Relaxed surfaces of C9Ta6Mo6Ge2Mg4 (C2/m)

Miller indices refer to the conventional cell with roughly a = 5.4 Å, b = 9.3 Å, c = 14.5 Å, beta = 87.0°. A slab's termination, or an adsorbate's site, needn't be the most stable one. Unless it was free, the lattice is the bulk crystal's, which may come from another functional.

A (001) slab (9 C, 2 Ge, 4 Mg, 6 Mo and 6 Ta atoms), relaxed in r2SCAN:
27
Lattice="5.4017 0 0 -2.7008 4.6843 0 0 0 26.9909" pbc="T T F"
Mg 3.902 1.56 7.546
Mg 1.201 3.124 7.546
Ge 1.192 0 7.581
Mo 4.893 0 9.817
Mo 2.047 1.477 9.814
Mo -0.654 3.208 9.814
C 3.049 0 10.877
C 0.268 1.607 10.878
C 2.969 3.078 10.878
Ta 1.196 0 12.149
Ta 3.895 1.562 12.147
Ta 1.194 3.122 12.147
C 4.795 0 13.495
C 2.094 1.558 13.495
C -0.606 3.126 13.495
Ta 2.993 0 14.842
Ta 0.294 1.562 14.843
Ta 2.995 3.122 14.843
C 1.14 0 16.114
C 3.921 1.607 16.113
C 1.22 3.078 16.113
Mo 4.698 0 17.174
Mo 2.142 1.477 17.177
Mo -0.559 3.208 17.177
Ge 2.997 0 19.41
Mg 0.287 1.56 19.445
Mg 2.988 3.124 19.445

A (001) slab with C added as an adsorbate (10 C, 2 Ge, 4 Mg, 6 Mo and 6 Ta atoms), relaxed in r2SCAN with the first 21 atoms held:
28
Lattice="5.4017 0 0 -2.7008 4.6843 0 0 0 26.9909" pbc="T T F"
Ge 1.192 0 6.331
Mg 3.902 1.56 6.296
Mg 1.201 3.124 6.296
Mo 4.893 0 8.567
Mo 2.047 1.477 8.564
Mo -0.654 3.208 8.564
C 3.049 0 9.627
C 0.268 1.607 9.628
C 2.969 3.078 9.628
Ta 1.196 0 10.899
Ta 3.895 1.562 10.897
Ta 1.194 3.122 10.897
C 4.795 0 12.245
C 2.094 1.558 12.245
C -0.606 3.126 12.245
Ta 2.993 0 13.592
Ta 0.294 1.562 13.593
Ta 2.995 3.122 13.593
C 1.14 0 14.864
C 3.921 1.607 14.863
C 1.22 3.078 14.863
Mo -0.516 3.176 15.94
Mo 2.001 4.631 15.94
Mo 2.106 1.538 16.027
C 1.209 3.102 17.315
Ge 0.338 4.635 18.321
Mg 0.127 1.604 18.416
Mg 3.052 3.296 18.411

A (001) slab with O added as an adsorbate (9 C, 2 Ge, 4 Mg, 6 Mo, 1 O and 6 Ta atoms), relaxed in r2SCAN with the first 21 atoms held:
28
Lattice="5.4017 0 0 -2.7008 4.6843 0 0 0 26.9909" pbc="T T F"
Ge 1.192 0 6.331
Mg 3.902 1.56 6.296
Mg 1.201 3.124 6.296
Mo 4.893 0 8.567
Mo 2.047 1.477 8.564
Mo -0.654 3.208 8.564
C 3.049 0 9.627
C 0.268 1.607 9.628
C 2.969 3.078 9.628
Ta 1.196 0 10.899
Ta 3.895 1.562 10.897
Ta 1.194 3.122 10.897
C 4.795 0 12.245
C 2.094 1.558 12.245
C -0.606 3.126 12.245
Ta 2.993 0 13.592
Ta 0.294 1.562 13.593
Ta 2.995 3.122 13.593
C 1.14 0 14.864
C 3.921 1.607 14.863
C 1.22 3.078 14.863
Mo 2.128 1.498 15.945
Mo -0.559 3.199 15.92
Mo 2.004 4.678 15.918
Mg 0.233 1.546 18.229
Mg 3.034 3.167 18.23
Ge 0.46 4.394 18.188
O 2.174 1.423 18.266

A (001) slab (9 C, 2 Ge, 4 Mg, 6 Mo and 6 Ta atoms), relaxed in HSE06+D4 with the first 21 atoms held:
27
Lattice="5.4017 0 0 -2.7008 4.6843 0 0 0 26.9909" pbc="T T F"
Ge 1.192 0 6.331
Mg 3.902 1.56 6.296
Mg 1.201 3.124 6.296
Mo 4.893 0 8.567
Mo 2.047 1.477 8.564
Mo -0.654 3.208 8.564
C 3.049 0 9.627
C 0.268 1.607 9.628
C 2.969 3.078 9.628
Ta 1.196 0 10.899
Ta 3.895 1.562 10.897
Ta 1.194 3.122 10.897
C 4.795 0 12.245
C 2.094 1.558 12.245
C -0.606 3.126 12.245
Ta 2.993 0 13.592
Ta 0.294 1.562 13.593
Ta 2.995 3.122 13.593
C 1.14 0 14.864
C 3.921 1.607 14.863
C 1.22 3.078 14.863
Mo 4.698 0 15.889
Mo 2.141 1.475 15.893
Mo -0.56 3.21 15.893
Ge 3 0 18.098
Mg 0.288 1.561 18.116
Mg 2.989 3.123 18.116

A (001) slab with O added as an adsorbate (9 C, 2 Ge, 4 Mg, 6 Mo, 1 O and 6 Ta atoms), relaxed in HSE06+D4 with the first 21 atoms held:
28
Lattice="5.4017 0 0 -2.7008 4.6843 0 0 0 26.9909" pbc="T T F"
Ge 1.192 0 6.331
Mg 3.902 1.56 6.296
Mg 1.201 3.124 6.296
Mo 4.893 0 8.567
Mo 2.047 1.477 8.564
Mo -0.654 3.208 8.564
C 3.049 0 9.627
C 0.268 1.607 9.628
C 2.969 3.078 9.628
Ta 1.196 0 10.899
Ta 3.895 1.562 10.897
Ta 1.194 3.122 10.897
C 4.795 0 12.245
C 2.094 1.558 12.245
C -0.606 3.126 12.245
Ta 2.993 0 13.592
Ta 0.294 1.562 13.593
Ta 2.995 3.122 13.593
C 1.14 0 14.864
C 3.921 1.607 14.863
C 1.22 3.078 14.863
Mo 2.126 1.502 15.907
Mo -0.562 3.198 15.887
Mo 2.006 4.679 15.885
Ge 0.458 4.402 18.132
O 2.18 1.423 18.207
Mg 0.244 1.551 18.154
Mg 3.031 3.165 18.155
